Relaxed structures: Fm-3m CaTe(100) on Fm-3m PbS(100)

4 cells of CaTe(100) on 5 of PbS(100), with [01-1] along [01-3]; the film is strained by +4.5% and +4.5% in the plane and −1.5% along its normal. The learned potential PET-MAD placed the film on the substrate, for up to three pairs of terminations. DFT then relaxed up to 6 Å on each side of the interface, with the rest of the substrate held and the rest of the film rigid, and the same atoms of each slab alone.

The interface (24 Ca, 40 Pb, 40 S and 24 Te atoms), relaxed in r2SCAN+rVV10:
128
Lattice="4.2033 8.4066 0 -8.4066 4.2033 0 0 0 53.76" pbc="T T F"
Pb -2.097 2.104 7.016
Pb -6.3 6.307 7.016
Pb -2.097 6.307 7.016
Pb 2.106 6.307 7.016
Pb -2.097 10.511 7.016
S -8.4 4.211 7.062
S -4.197 4.211 7.062
S 0.006 4.211 7.062
S -4.197 8.414 7.062
S 0.006 8.414 7.062
S -2.096 2.099 9.793
Pb -4.201 4.201 9.837
Pb 0.003 4.201 9.837
S -6.3 6.302 9.793
S -2.096 6.302 9.793
S 2.107 6.302 9.793
Pb -4.201 8.404 9.837
Pb 0.003 8.404 9.837
S -2.096 10.505 9.793
Pb -4.201 12.607 9.837
S 0 0 12.946
Pb -2.102 2.102 12.946
S -4.203 4.203 12.946
S 0 4.203 12.946
Pb -6.305 6.305 12.946
Pb -2.102 6.305 12.946
Pb 2.102 6.305 12.946
S -4.203 8.407 12.946
S 0 8.407 12.946
Pb -2.102 10.508 12.946
Pb 0 0 15.918
S -2.102 2.102 15.918
Pb -4.203 4.203 15.918
Pb 0 4.203 15.918
S -6.305 6.305 15.918
S -2.102 6.305 15.918
S 2.102 6.305 15.918
Pb -4.203 8.407 15.918
Pb 0 8.407 15.918
S -2.102 10.508 15.918
S 0 0 18.89
Pb -2.102 2.102 18.89
S -4.203 4.203 18.89
S 0 4.203 18.89
Pb -6.305 6.305 18.89
Pb -2.102 6.305 18.89
Pb 2.102 6.305 18.89
S -4.203 8.407 18.89
S 0 8.407 18.89
Pb -2.102 10.508 18.89
Pb 0 0 21.863
S -2.102 2.102 21.863
Pb -4.203 4.203 21.863
Pb 0 4.203 21.863
S -6.305 6.305 21.863
S -2.102 6.305 21.863
S 2.102 6.305 21.863
Pb -4.203 8.407 21.863
Pb 0 8.407 21.863
S -2.102 10.508 21.863
Pb -2.158 2.135 24.94
S -4.191 4.25 24.88
S -0.039 4.173 24.874
Pb 2.096 6.235 24.896
Pb -6.301 6.332 24.934
Pb -2.067 6.284 24.891
Pb -2.062 10.525 24.886
S -4.142 8.389 24.997
S 0.012 8.385 24.979
S 4.152 8.419 24.993
S -2.115 10.609 27.626
S 2.108 6.208 27.658
S -6.379 6.304 27.722
Pb 4.144 8.342 27.711
Pb -0.006 4.057 27.834
Pb -4.257 4.367 27.825
Pb 0.143 8.298 27.818
Pb -3.959 8.498 27.817
S -2.255 2.136 27.933
S -2.035 6.326 27.998
Ca -3.21 2.17 30.929
Ca -1.492 6.406 30.926
Te -0.18 3.297 31.044
Te -4.513 5.233 31.028
Te 1.833 7.51 31.035
Te -2.471 9.485 31.031
Ca -5.578 8.581 31.127
Ca -7.581 4.244 31.167
Te -3.424 2.188 34.126
Te -1.345 6.381 34.135
Ca -0.288 3.269 34.181
Te -7.639 4.29 34.199
Ca -4.462 5.302 34.171
Ca 1.783 7.467 34.16
Te -5.543 8.481 34.187
Ca -2.377 9.505 34.156
Ca -3.436 2.183 37.298
Te -0.283 3.234 37.298
Ca -7.639 4.285 37.298
Te -4.487 5.335 37.298
Ca -1.334 6.386 37.298
Te 1.818 7.437 37.298
Ca -5.537 8.488 37.298
Te -2.385 9.539 37.298
Te -3.436 2.183 40.43
Ca -0.283 3.234 40.43
Te -7.639 4.285 40.43
Ca -4.487 5.335 40.43
Te -1.334 6.386 40.43
Ca 1.818 7.437 40.43
Te -5.537 8.488 40.43
Ca -2.385 9.539 40.43
Te -0.286 3.236 43.547
Te -4.489 5.337 43.547
Te 1.816 7.439 43.547
Te -2.388 9.541 43.547
Ca -3.428 2.188 43.591
Ca -7.631 4.29 43.591
Ca -1.326 6.392 43.591
Ca -5.529 8.493 43.591
Ca -0.282 3.234 46.596
Ca -4.486 5.336 46.596
Ca 1.819 7.437 46.596
Ca -2.384 9.539 46.596
Te -3.439 2.183 46.747
Te -7.642 4.285 46.747
Te -1.337 6.386 46.747
Te -5.54 8.488 46.747

The strained slab of Fm-3m CaTe(100) alone (24 Ca and 24 Te atoms), relaxed in r2SCAN+rVV10:
48
Lattice="4.2033 8.4066 0 -8.4066 4.2033 0 0 0 28.8" pbc="T T F"
Te -0.286 3.234 6.521
Te -4.487 5.338 6.519
Te 1.818 7.436 6.521
Te -2.387 9.538 6.518
Ca -3.428 2.18 6.673
Ca -7.634 4.279 6.676
Ca -1.33 6.385 6.674
Ca -5.534 8.484 6.67
Te -3.436 2.186 9.721
Ca -0.28 3.23 9.672
Te -7.64 4.287 9.722
Ca -4.483 5.335 9.671
Te -1.335 6.389 9.72
Ca 1.82 7.436 9.671
Te -5.539 8.489 9.72
Ca -2.38 9.535 9.67
Ca -3.434 2.184 12.833
Te -0.282 3.235 12.833
Ca -7.638 4.285 12.833
Te -4.485 5.336 12.833
Ca -1.333 6.387 12.833
Te 1.82 7.438 12.833
Ca -5.536 8.489 12.833
Te -2.384 9.54 12.833
Te -3.434 2.184 15.965
Ca -0.282 3.235 15.965
Te -7.638 4.285 15.965
Ca -4.485 5.336 15.965
Te -1.333 6.387 15.965
Ca 1.82 7.438 15.965
Te -5.536 8.489 15.965
Ca -2.384 9.54 15.965
Ca -3.426 2.189 19.126
Te -0.285 3.237 19.082
Ca -7.63 4.291 19.126
Te -4.488 5.338 19.082
Ca -1.325 6.393 19.126
Te 1.817 7.44 19.082
Ca -5.528 8.494 19.126
Te -2.386 9.541 19.082
Ca -0.281 3.235 22.131
Ca -4.485 5.336 22.131
Ca 1.82 7.438 22.131
Ca -2.383 9.54 22.131
Te -3.437 2.184 22.282
Te -7.641 4.286 22.282
Te -1.336 6.387 22.282
Te -5.539 8.489 22.282
